Relaxed structures: Fd-3m LuRh2(111) on P21/c Co2Al9(001)

5 cells of LuRh2(111) on 3 of Co2Al9(001), with [1-21] along [110]; the film is strained by +0.3% and −3.7% in the plane and +1.6% along its normal. The learned potential PET-MAD placed the film on the substrate, for up to three pairs of terminations. DFT then relaxed up to 6 Å on each side of the interface, with the rest of the substrate held and the rest of the film rigid, and the same atoms of each slab alone.

The interface (81 Al, 18 Co, 30 Lu and 60 Rh atoms), relaxed in r2SCAN+rVV10:
189
Lattice="6.127 6.2156 0 -12.2539 6.2156 0 0 0 38.4" pbc="T T F"
Co 0.541 2.336 7.155
Co -5.586 8.552 7.155
Co 0.541 8.552 7.155
Al -1.216 0.927 7.292
Al -10.347 6.771 7.346
Al -4.22 6.771 7.346
Al 1.907 6.771 7.346
Al -7.343 7.142 7.292
Al -1.216 7.142 7.292
Al -3.817 3.698 7.579
Al 2.31 3.698 7.579
Al -7 4.049 7.587
Al -0.873 4.049 7.587
Al -3.817 9.914 7.579
Al -7 10.265 7.587
Co -8.653 5.516 8.364
Co -2.526 5.516 8.364
Co 3.601 5.515 8.364
Al 0.497 2.427 9.438
Al -5.63 8.642 9.438
Al 0.497 8.642 9.438
Al -6.923 6.162 9.812
Al -0.796 6.162 9.812
Al 5.331 6.162 9.812
Al -9.256 7.463 9.779
Al -3.129 7.463 9.779
Al 2.998 7.463 9.779
Al -4.465 5.065 9.855
Al 1.662 5.065 9.855
Al -4.465 11.28 9.855
Al -2.103 3.788 10.142
Al -8.23 10.004 10.142
Al -2.102 10.004 10.142
Co -11.268 6.945 11.173
Co -5.141 6.945 11.173
Co 0.986 6.945 11.173
Al -1.112 1.821 11.688
Al -4.219 2.89 11.727
Al 1.908 2.89 11.727
Al -7.239 8.037 11.688
Al -1.112 8.037 11.688
Al -4.219 9.106 11.727
Al -6.147 4.902 12.049
Al -0.02 4.902 12.049
Al -9.164 5.996 12.04
Al -3.037 5.996 12.04
Al 3.09 5.996 12.04
Al -6.147 11.118 12.049
Co -2.125 3.838 12.583
Co -8.252 10.053 12.583
Co -2.125 10.053 12.583
Al -5.213 6.93 13.635
Al 0.917 6.924 13.638
Al -11.327 6.876 13.65
Al -0.349 3.044 13.893
Al -8.897 8.122 13.948
Al -2.758 8.137 13.93
Al -2.768 1.93 14.04
Al -4.105 4.295 13.992
Al 2.016 4.311 13.968
Al -6.5 9.324 14
Al -0.397 9.347 14.005
Al -4.074 10.532 13.963
Al -1.657 5.453 14.362
Al 4.461 5.527 14.372
Al -7.744 5.588 14.367
Co 1.367 2.374 15.338
Co 1.339 8.592 15.345
Co -4.685 8.663 15.373
Al -3.726 6.51 15.883
Al -0.754 7.476 15.917
Al -0.705 1.311 15.98
Al 0.285 4.389 16.049
Al -9.909 6.475 16.008
Al 2.265 6.362 16.077
Al -6.715 7.579 16.06
Al -2.518 9.693 16.147
Al -5.635 10.803 16.12
Al -5.702 4.595 16.2
Al -8.858 9.596 16.163
Al -2.9 3.38 16.383
Co 4.442 5.431 16.828
Co -1.73 5.495 16.826
Co -7.806 5.611 16.839
Al 1.08 8.402 17.681
Al 1.207 2.406 17.754
Al -4.351 8.597 17.752
Al 0.228 5.815 18.138
Al -8.571 7.526 18.09
Al -7.074 9.733 18.092
Al -3.714 5.394 18.247
Al 3.873 7.247 18.192
Al -1.193 3.586 18.324
Al -5.887 12.271 18.406
Al -9.646 5.003 18.465
Al -6.987 4.239 18.551
Al 2.69 4.757 18.576
Al -1.765 7.528 18.628
Al -6.139 6.845 18.777
Rh -3.35 3.061 19.086
Rh 0.654 3.832 19.79
Rh -10.26 7.573 19.827
Rh -5.283 9.68 19.756
Rh 4.701 5.162 19.923
Rh -3.933 7.323 19.878
Rh 0.131 8.786 19.89
Rh -0.678 1.567 20.026
Rh -1.953 5.345 20.039
Rh -8.049 5.964 20.099
Rh -2.573 9.549 20.082
Rh -5.138 4.994 20.202
Rh -7.757 8.654 20.206
Rh 0.496 6.342 20.429
Rh 2.806 6.942 20.387
Lu -4.825 11.731 21.372
Lu 2.569 4.154 21.593
Lu -2.452 2.974 21.681
Lu -6.141 6.979 21.759
Lu -1.44 7.713 21.766
Rh -5.278 3.498 22.235
Rh -0.417 4.835 22.241
Rh 4.547 6.314 22.247
Rh -8.994 7.473 22.225
Rh -4.129 8.809 22.179
Lu 0.439 2.077 22.739
Lu -8.108 4.553 22.699
Lu -3.453 5.724 22.768
Lu -6.889 9.747 22.776
Lu 1.586 7.006 22.916
Rh -5.76 5.171 24.321
Rh -9.402 8.928 24.335
Rh -2.059 1.451 24.414
Rh -3.913 3.288 24.429
Rh -1.473 3.925 24.411
Rh 1.006 4.54 24.409
Rh 3.465 5.173 24.351
Rh -10.008 6.417 24.375
Rh -0.879 6.388 24.367
Rh -7.575 7.064 24.399
Rh -5.128 7.693 24.41
Rh -2.693 8.278 24.362
Rh -0.255 8.909 24.438
Rh -4.493 10.183 24.365
Rh -6.315 12.056 24.402
Lu 0.396 2.056 25.982
Lu -8.182 4.542 25.982
Lu -3.281 5.785 25.982
Lu 1.621 7.028 25.982
Lu -6.957 9.514 25.982
Rh -2.474 2.856 26.557
Rh 2.428 4.099 26.557
Rh -6.15 6.585 26.557
Rh -1.249 7.829 26.557
Rh -4.925 11.558 26.557
Lu -5.336 3.682 27.003
Lu -0.435 4.925 27.003
Lu 4.467 6.168 27.003
Lu -9.012 7.412 27.003
Lu -4.111 8.655 27.003
Rh -3.508 1.809 28.716
Rh -1.037 2.43 28.7
Rh 1.393 3.052 28.716
Rh -2.887 4.312 28.693
Rh -9.615 4.916 28.7
Rh -7.185 5.538 28.716
Rh 2.015 5.556 28.693
Rh -4.713 6.159 28.7
Rh -11.465 6.799 28.693
Rh -2.283 6.781 28.716
Rh 0.188 7.402 28.7
Rh -6.563 8.042 28.693
Rh -1.662 9.285 28.693
Rh -8.39 9.889 28.7
Rh -5.959 10.51 28.716
Lu -5.338 3.68 30.12
Lu -0.437 4.923 30.12
Lu 4.465 6.166 30.12
Lu -9.014 7.409 30.12
Lu -4.113 8.652 30.12
Rh 0.366 1.993 30.914
Rh -8.211 4.479 30.914
Rh -3.31 5.723 30.914
Rh 1.592 6.966 30.914
Rh -6.986 9.452 30.914
Lu -2.503 2.794 31.269
Lu 2.399 4.037 31.269
Lu -6.179 6.523 31.269
Lu -1.277 7.766 31.269
Lu -4.953 11.496 31.269

The strained slab of Fd-3m LuRh2(111) alone (30 Lu and 60 Rh atoms), relaxed in r2SCAN+rVV10:
90
Lattice="6.127 6.2156 0 -12.2539 6.2156 0 0 0 25.6" pbc="T T F"
Rh -1.864 5.436 7.25
Rh 3.037 6.676 7.25
Rh -5.54 9.164 7.249
Rh -0.63 1.09 7.257
Rh -0.018 3.552 7.26
Rh -6.766 4.191 7.25
Rh -4.306 4.818 7.256
Rh -8.599 6.038 7.26
Rh 0.596 6.062 7.256
Rh -3.696 7.281 7.261
Rh -10.442 7.921 7.251
Rh -7.981 8.547 7.258
Rh 1.204 8.524 7.26
Rh -3.081 9.791 7.256
Rh -7.374 11.011 7.26
Lu -2.478 2.945 8.479
Lu 2.424 4.187 8.484
Lu -6.154 6.673 8.481
Lu -1.252 7.917 8.483
Lu -4.929 11.646 8.481
Rh -5.343 3.747 9.363
Rh -0.441 4.991 9.363
Rh 4.46 6.234 9.363
Rh -9.019 7.477 9.364
Rh -4.117 8.72 9.363
Lu 0.377 2.091 9.796
Lu -8.2 4.578 9.795
Lu -3.298 5.82 9.796
Lu 1.604 7.064 9.795
Lu -6.974 9.55 9.796
Rh -2.081 1.478 11.461
Rh -3.897 3.318 11.455
Rh -1.477 3.941 11.471
Rh 1.004 4.561 11.455
Rh -5.758 5.207 11.46
Rh 3.424 5.184 11.471
Rh -10.055 6.427 11.472
Rh -0.856 6.45 11.46
Rh -7.573 7.048 11.454
Rh -5.153 7.671 11.471
Rh -2.672 8.291 11.454
Rh -9.434 8.937 11.46
Rh -0.252 8.914 11.471
Rh -4.532 10.18 11.46
Rh -6.348 12.02 11.454
Lu 0.373 2.084 13.061
Lu -8.205 4.57 13.061
Lu -3.303 5.814 13.061
Lu 1.598 7.057 13.061
Lu -6.979 9.543 13.061
Rh -2.497 2.885 13.636
Rh 2.405 4.128 13.636
Rh -6.173 6.614 13.636
Rh -1.271 7.857 13.636
Rh -4.947 11.586 13.636
Lu -5.359 3.711 14.082
Lu -0.457 4.954 14.082
Lu 4.444 6.197 14.082
Lu -9.035 7.44 14.082
Lu -4.133 8.683 14.082
Rh -3.531 1.837 15.795
Rh -1.06 2.458 15.779
Rh 1.371 3.08 15.795
Rh -2.91 4.341 15.772
Rh -9.638 4.945 15.779
Rh -7.207 5.566 15.795
Rh 1.992 5.584 15.772
Rh -4.736 6.188 15.779
Rh -11.487 6.827 15.772
Rh -2.306 6.809 15.795
Rh 0.165 7.431 15.779
Rh -6.586 8.07 15.772
Rh -1.684 9.313 15.772
Rh -8.412 9.917 15.779
Rh -5.982 10.539 15.795
Lu -5.361 3.708 17.199
Lu -0.459 4.951 17.199
Lu 4.442 6.194 17.199
Lu -9.037 7.437 17.199
Lu -4.135 8.681 17.199
Rh 0.344 2.022 17.993
Rh -8.234 4.508 17.993
Rh -3.332 5.751 17.993
Rh 1.569 6.994 17.993
Rh -7.009 9.48 17.993
Lu -2.525 2.822 18.349
Lu 2.376 4.065 18.349
Lu -6.201 6.552 18.349
Lu -1.3 7.795 18.349
Lu -4.976 11.524 18.349

The interface (81 Al, 18 Co, 30 Lu and 60 Rh atoms), relaxed in r2SCAN+rVV10:
189
Lattice="6.127 6.2156 0 -12.2539 6.2156 0 0 0 38.4" pbc="T T F"
Al -0.085 0.466 7.265
Al -1.37 3.06 7.345
Al -6.212 6.682 7.265
Al -0.085 6.682 7.265
Al -7.497 9.276 7.345
Al -1.37 9.276 7.345
Al -4.976 4.339 7.44
Al 1.151 4.339 7.44
Al -9.776 7.983 7.373
Al -3.649 7.984 7.373
Al 2.478 7.983 7.373
Al -4.976 10.555 7.44
Al -8.636 5.468 7.821
Al -2.509 5.468 7.821
Al 3.618 5.468 7.821
Co 0.536 2.356 8.66
Co -5.591 8.572 8.66
Co 0.536 8.572 8.66
Al -1.591 1.359 9.399
Al -10.78 6.437 9.434
Al -4.653 6.437 9.434
Al 1.474 6.437 9.434
Al -7.718 7.575 9.399
Al -1.591 7.575 9.399
Al -3.484 3.346 9.598
Al 2.643 3.346 9.598
Al -6.603 4.42 9.616
Al -0.476 4.42 9.616
Al -3.484 9.562 9.598
Al -6.603 10.636 9.616
Co -8.678 5.492 10.245
Co -2.551 5.492 10.245
Co 3.576 5.492 10.245
Al 0.484 2.414 11.194
Al -5.643 8.63 11.194
Al 0.484 8.63 11.194
Al -6.902 6.21 11.608
Al -0.775 6.21 11.608
Al 5.352 6.21 11.608
Al -9.307 7.426 11.6
Al -3.18 7.426 11.6
Al 2.947 7.426 11.6
Al -4.502 4.986 11.654
Al 1.625 4.986 11.654
Al -4.502 11.202 11.654
Al -2.048 3.813 11.949
Al -8.175 10.029 11.949
Al -2.048 10.029 11.949
Co -11.273 6.946 12.99
Co -5.146 6.946 12.99
Co 0.981 6.946 12.99
Al -4.19 2.845 13.6
Al 1.887 2.875 13.603
Al -7.193 8.024 13.625
Al -1.096 7.99 13.576
Al -4.183 9.065 13.55
Al -1.128 1.77 13.678
Al 2.983 5.901 13.731
Al -3.063 5.975 13.812
Al -6.09 11.04 13.827
Al -6.128 4.926 13.921
Al 0.009 4.896 13.89
Al -9.13 5.982 13.853
Co -2.106 3.853 14.44
Co -8.223 10.032 14.386
Co -2.078 10.041 14.404
Al -11.284 6.932 15.344
Al 1.089 6.909 15.507
Al -5.218 7.003 15.466
Al -2.775 8.161 15.737
Al -4.172 4.345 15.808
Al 4.417 5.78 15.774
Al -8.86 8.112 15.841
Al -4.075 10.521 15.821
Al 2.232 4.197 15.936
Al -0.353 9.287 15.873
Al -2.69 2.092 16.034
Al -0.39 3.368 16.084
Al -1.681 5.658 16.07
Al -6.566 9.65 16.112
Al -7.684 5.529 16.181
Co 1.274 2.183 17.137
Co -4.692 8.579 17.165
Co 1.346 8.565 17.301
Al -0.247 0.305 17.733
Co 4.343 4.656 17.838
Al 1.024 5.183 17.947
Al -9.748 6.411 17.864
Al -3.5 6.676 17.912
Al -0.743 7.479 17.894
Al -6.989 7.715 17.858
Al -2.682 9.696 18.044
Al -3.113 3.802 18.188
Rh -1.059 2.511 18.302
Al -5.648 4.482 18.337
Co -1.325 5.258 18.398
Al 3.148 7.057 18.43
Co -7.658 5.509 18.542
Al 2.762 2.957 18.703
Al -5.552 10.13 18.706
Rh 1.133 1.225 19.653
Rh 0.809 6.834 19.728
Rh -0.961 9.097 19.748
Rh -5.873 7.288 19.878
Rh -3.575 8.327 19.896
Rh 0.536 3.844 19.95
Rh 2.857 5.123 19.969
Rh -3.878 5.559 19.965
Rh 5.362 5.775 20.021
Rh -3.564 11.064 19.983
Rh -4.451 2.994 20.071
Rh -8.527 7.141 20.131
Rh -7.504 9.478 20.082
Rh -1.95 3.771 20.426
Lu -1.536 6.461 21.059
Lu -6.503 5.049 21.293
Lu 3.434 7.55 21.484
Lu 2.243 2.71 21.721
Lu -5.227 9.974 21.673
Rh -2.358 9.275 22.037
Rh 0.194 0.661 22.101
Rh 1.315 5.576 22.065
Rh -3.695 4.269 22.225
Rh -7.132 7.934 22.159
Lu -4.324 7.102 22.624
Lu 0.487 8.416 22.613
Lu 4.262 4.792 22.697
Lu -9.292 5.97 22.694
Lu -0.663 3.594 22.753
Rh -1.292 1.053 24.238
Rh -7.419 4.134 24.226
Rh 2.388 6.652 24.185
Rh -1.903 7.848 24.207
Rh -3.134 2.901 24.32
Rh 1.795 4.156 24.28
Rh -4.988 4.758 24.347
Rh -2.513 5.388 24.27
Rh -0.064 6.008 24.307
Rh -6.801 6.595 24.314
Rh -8.635 8.48 24.266
Rh -6.184 9.089 24.292
Rh -3.737 9.713 24.268
Rh -5.588 11.597 24.252
Rh 1.155 1.655 24.357
Lu -0.685 3.512 25.872
Lu 4.217 4.755 25.872
Lu -9.263 5.998 25.872
Lu -4.361 7.241 25.872
Lu 0.54 8.485 25.872
Rh -2.717 1.469 26.447
Rh 2.185 2.712 26.447
Rh -6.393 5.198 26.447
Rh -1.492 6.441 26.447
Rh -5.168 10.17 26.447
Lu 0.145 0.643 26.892
Lu -3.531 4.372 26.892
Lu 1.371 5.615 26.892
Lu -7.207 8.101 26.892
Lu -2.305 9.344 26.892
Rh -1.683 2.516 28.605
Rh 0.748 3.138 28.589
Rh -5.98 3.742 28.582
Rh 3.219 3.759 28.605
Rh -1.079 4.985 28.582
Rh -7.83 5.624 28.589
Rh -5.359 6.245 28.605
Rh 3.823 6.228 28.582
Rh -2.928 6.867 28.589
Rh -9.656 7.471 28.582
Rh -0.457 7.489 28.605
Rh 1.973 8.11 28.589
Rh -4.755 8.714 28.582
Rh -6.604 10.597 28.589
Rh -4.133 11.218 28.605
Lu 0.147 0.645 30.009
Lu -3.529 4.374 30.009
Lu 1.372 5.618 30.009
Lu -7.205 8.104 30.009
Lu -2.304 9.347 30.009
Rh -0.656 3.575 30.804
Rh 4.246 4.818 30.804
Rh -9.234 6.061 30.804
Rh -4.332 7.304 30.804
Rh 0.57 8.547 30.804
Lu -2.688 1.531 31.159
Lu 2.213 2.774 31.159
Lu -6.364 5.26 31.159
Lu -1.463 6.503 31.159
Lu -5.139 10.232 31.159

The interface (81 Al, 18 Co, 30 Lu and 60 Rh atoms), relaxed in r2SCAN+rVV10:
189
Lattice="6.127 6.2156 0 -12.2539 6.2156 0 0 0 38.4" pbc="T T F"
Al -0.085 0.466 7.283
Al -6.212 6.682 7.283
Al -0.085 6.682 7.283
Al -1.37 3.06 7.362
Al -9.776 7.983 7.39
Al -3.649 7.984 7.39
Al 2.478 7.983 7.39
Al -7.497 9.276 7.362
Al -1.37 9.276 7.362
Al -4.976 4.339 7.457
Al 1.151 4.339 7.457
Al -4.976 10.555 7.457
Al -8.636 5.468 7.838
Al -2.509 5.468 7.838
Al 3.618 5.468 7.838
Co 0.536 2.356 8.677
Co -5.591 8.572 8.677
Co 0.536 8.572 8.677
Al -1.591 1.359 9.416
Al -7.718 7.575 9.416
Al -1.591 7.575 9.416
Al -10.78 6.437 9.452
Al -4.653 6.437 9.452
Al 1.474 6.437 9.452
Al -3.484 3.346 9.615
Al 2.643 3.346 9.615
Al -6.603 4.42 9.633
Al -0.476 4.42 9.633
Al -3.484 9.562 9.615
Al -6.603 10.636 9.633
Co -8.678 5.492 10.262
Co -2.551 5.492 10.262
Co 3.576 5.492 10.262
Al 0.484 2.414 11.211
Al -5.643 8.63 11.211
Al 0.484 8.63 11.211
Al -6.902 6.21 11.625
Al -0.775 6.21 11.625
Al 5.352 6.21 11.625
Al -9.307 7.426 11.618
Al -3.18 7.426 11.618
Al 2.947 7.426 11.618
Al -4.502 4.986 11.672
Al 1.625 4.986 11.672
Al -4.502 11.202 11.672
Al -2.048 3.813 11.966
Al -8.175 10.029 11.966
Al -2.048 10.029 11.966
Co -11.273 6.946 13.007
Co -5.146 6.946 13.007
Co 0.981 6.946 13.007
Al -4.176 2.89 13.475
Al -1.096 1.766 13.605
Al -7.199 8.027 13.612
Al -1.066 8.054 13.608
Al -4.232 9.07 13.563
Al 1.885 2.903 13.69
Al -2.984 5.947 13.834
Al -9.189 5.987 13.815
Al -6.15 4.829 13.878
Al -6.133 11.097 13.892
Al -0.017 4.953 13.957
Al 2.882 5.832 13.973
Co -8.249 10.032 14.444
Co -2.117 10.04 14.373
Co -2.069 3.807 14.585
Al -5.064 6.916 15.312
Al 0.806 7.143 15.479
Al -2.871 1.794 15.614
Al -11.218 6.831 15.574
Al -4.309 4.239 15.682
Al -2.733 8.193 15.732
Al -0.079 3.036 15.807
Al -8.901 8.101 15.821
Al -4.145 10.511 15.762
Al -7.842 5.46 15.991
Al 4.605 5.729 16.016
Al -6.638 9.486 16.016
Al -1.562 5.757 16.135
Al 2.379 4.364 16.64
Al -0.572 9.441 16.762
Co -4.706 8.58 17
Co -4.569 2.411 17.346
Al -2.457 3.605 17.286
Al -6.56 7.151 17.377
Co 1.528 2.202 17.487
Al -0.487 1.057 18.132
Al 0.258 6.594 18.083
Al -3.503 7.018 18.122
Al -9.195 6.497 18.203
Al 2.922 6.882 18.183
Al -3.181 9.95 18.229
Co -7.254 5.016 18.264
Co 4.482 5.162 18.31
Al -8.445 9.008 18.345
Al -0.118 3.794 18.392
Al -4.914 4.606 18.448
Co -1.765 5.484 18.522
Al -5.933 9.805 18.481
Lu -1.331 8.319 19.917
Lu 2.201 4.527 20.011
Lu -2.718 3.224 20.122
Lu -11.307 5.752 20.243
Lu -6.387 6.944 20.159
Rh 1.42 7.429 20.174
Rh 0.188 2.329 20.308
Rh -3.6 6.016 20.341
Rh -8.65 4.959 20.352
Rh -7.301 9.796 20.463
Lu -0.68 5.397 21.118
Lu 4.246 6.542 21.108
Lu -4.288 9.044 21.131
Lu -9.255 7.855 21.213
Lu -5.578 4.136 21.304
Rh -2.509 7.225 22.433
Rh 1.158 3.488 22.519
Rh -7.433 5.987 22.538
Rh 1.783 5.981 22.53
Rh -0.047 7.832 22.538
Rh -3.734 2.226 22.567
Rh -1.265 2.846 22.572
Rh -1.92 9.706 22.585
Rh -6.194 10.935 22.575
Rh 0.54 1.011 22.69
Rh 3.612 4.078 22.704
Rh -3.108 4.742 22.695
Rh -4.94 6.566 22.696
Rh -6.785 8.461 22.708
Rh -9.859 5.322 22.764
Lu -0.698 5.331 24.283
Lu 4.186 6.57 24.291
Lu -9.278 7.818 24.349
Lu -4.364 9.048 24.312
Lu -5.603 4.062 24.373
Rh 2.104 4.552 24.747
Rh -1.5 8.217 24.715
Rh -2.711 3.232 24.755
Rh -6.433 6.947 24.783
Rh -5.235 11.963 24.797
Lu 0.117 2.443 25.349
Lu -8.461 4.93 25.349
Lu -3.56 6.173 25.349
Lu 1.342 7.416 25.349
Lu -7.236 9.902 25.349
Rh -2.333 1.836 26.951
Rh 2.569 3.079 26.951
Rh -4.155 3.69 26.958
Rh -1.719 4.309 26.951
Rh 0.747 4.933 26.958
Rh -6.009 5.566 26.951
Rh 3.183 5.552 26.951
Rh 5.648 6.176 26.958
Rh -10.296 6.796 26.951
Rh -1.107 6.809 26.951
Rh -7.831 7.42 26.958
Rh -5.395 8.039 26.951
Rh -2.93 8.663 26.958
Rh -0.493 9.282 26.951
Rh -4.783 10.538 26.951
Lu 0.126 2.461 28.623
Lu -8.451 4.948 28.623
Lu -3.55 6.191 28.623
Lu 1.352 7.434 28.623
Lu -7.226 9.92 28.623
Rh -5.59 4.128 29.069
Rh -0.688 5.371 29.069
Rh 4.213 6.614 29.069
Rh -9.266 7.857 29.069
Rh -4.364 9.1 29.069
Lu -2.723 3.314 29.918
Lu 2.179 4.557 29.918
Lu -11.301 5.8 29.918
Lu -6.399 7.043 29.918
Lu -1.498 8.287 29.918
Rh -0.88 1.456 31.156
Rh 1.556 2.075 31.157
Rh -5.165 2.679 31.154
Rh -0.264 3.922 31.154
Rh -7.022 4.562 31.157
Rh -4.556 5.186 31.156
Rh 4.638 5.165 31.154
Rh -2.121 5.805 31.157
Rh -8.842 6.408 31.154
Rh 0.346 6.429 31.156
Rh 2.781 7.048 31.157
Rh -3.94 7.651 31.154
Rh -8.232 8.915 31.156
Rh -5.797 9.534 31.157
Rh -3.33 10.158 31.156

The strained slab of Fd-3m LuRh2(111) alone (30 Lu and 60 Rh atoms), relaxed in r2SCAN+rVV10:
90
Lattice="6.127 6.2156 0 -12.2539 6.2156 0 0 0 25.6" pbc="T T F"
Lu -2.744 3.206 7.198
Lu 2.161 4.447 7.197
Lu -6.419 6.934 7.197
Lu -1.517 8.178 7.197
Lu -5.193 11.907 7.198
Rh 0.104 2.381 7.592
Rh -8.478 4.865 7.592
Rh -3.577 6.108 7.592
Rh 1.327 7.354 7.592
Rh -7.252 9.838 7.592
Lu -5.57 4.095 8.416
Lu -0.666 5.338 8.415
Lu 4.234 6.582 8.416
Lu -9.244 7.824 8.416
Lu -4.344 9.067 8.416
Rh -3.718 2.255 9.721
Rh 1.185 3.498 9.721
Rh -7.393 5.985 9.719
Rh -2.492 7.228 9.719
Rh -6.167 10.956 9.72
Rh 0.572 1.017 9.853
Rh -1.255 2.858 9.852
Rh 3.647 4.101 9.852
Rh -3.103 4.747 9.852
Rh -9.832 5.344 9.853
Rh 1.798 5.989 9.853
Rh -4.931 6.587 9.852
Rh -0.03 7.829 9.851
Rh -6.78 8.475 9.853
Rh -1.878 9.719 9.853
Lu -5.577 4.088 11.538
Lu -0.675 5.332 11.538
Lu 4.226 6.575 11.538
Lu -9.253 7.818 11.538
Lu -4.352 9.061 11.538
Rh -2.731 3.254 11.96
Rh 2.17 4.497 11.96
Rh -11.309 5.74 11.96
Rh -6.408 6.983 11.96
Rh -1.507 8.226 11.96
Lu 0.143 2.453 12.546
Lu -8.435 4.939 12.546
Lu -3.533 6.183 12.546
Lu 1.368 7.426 12.546
Lu -7.209 9.912 12.546
Rh -2.306 1.846 14.149
Rh 2.596 3.089 14.149
Rh -1.692 4.319 14.149
Rh -5.982 5.575 14.149
Rh 3.209 5.562 14.149
Rh -10.27 6.805 14.149
Rh -1.081 6.819 14.149
Rh -5.368 8.049 14.149
Rh -0.467 9.292 14.149
Rh -4.757 10.548 14.149
Rh -4.128 3.7 14.156
Rh 0.773 4.943 14.156
Rh 5.675 6.186 14.156
Rh -7.805 7.429 14.156
Rh -2.903 8.672 14.156
Lu 0.153 2.471 15.821
Lu -8.425 4.957 15.821
Lu -3.523 6.2 15.821
Lu 1.378 7.444 15.821
Lu -7.199 9.93 15.821
Rh -5.563 4.137 16.267
Rh -0.662 5.38 16.267
Rh 4.24 6.624 16.267
Rh -9.239 7.867 16.267
Rh -4.338 9.11 16.267
Lu -2.697 3.324 17.116
Lu 2.205 4.567 17.116
Lu -11.274 5.81 17.116
Lu -6.373 7.053 17.116
Lu -1.471 8.296 17.116
Rh -0.853 1.466 18.354
Rh 1.582 2.085 18.355
Rh -5.139 2.688 18.351
Rh -0.237 3.931 18.351
Rh -6.996 4.572 18.355
Rh -4.529 5.196 18.354
Rh 4.664 5.174 18.351
Rh -2.094 5.815 18.355
Rh -8.815 6.418 18.351
Rh 0.372 6.439 18.354
Rh 2.807 7.058 18.355
Rh -3.914 7.661 18.351
Rh -8.206 8.925 18.354
Rh -5.77 9.544 18.355
Rh -3.304 10.168 18.354
